Relaxed crystal structures

MnV2S4 (C2/m), relaxed in r2SCAN:
{"group": "C2/m", "cell": {"a": 12.93, "b": 3.51, "c": 5.916, "beta": 115.23}, "sites": [["Mn", "2a", 0, 0, 0], ["V", "4i", 0.2569, 0, 0.2915], ["S", "4i", 0.1236, 0, 0.4627], ["S", "4i", 0.3594, 0, 0.016]]}
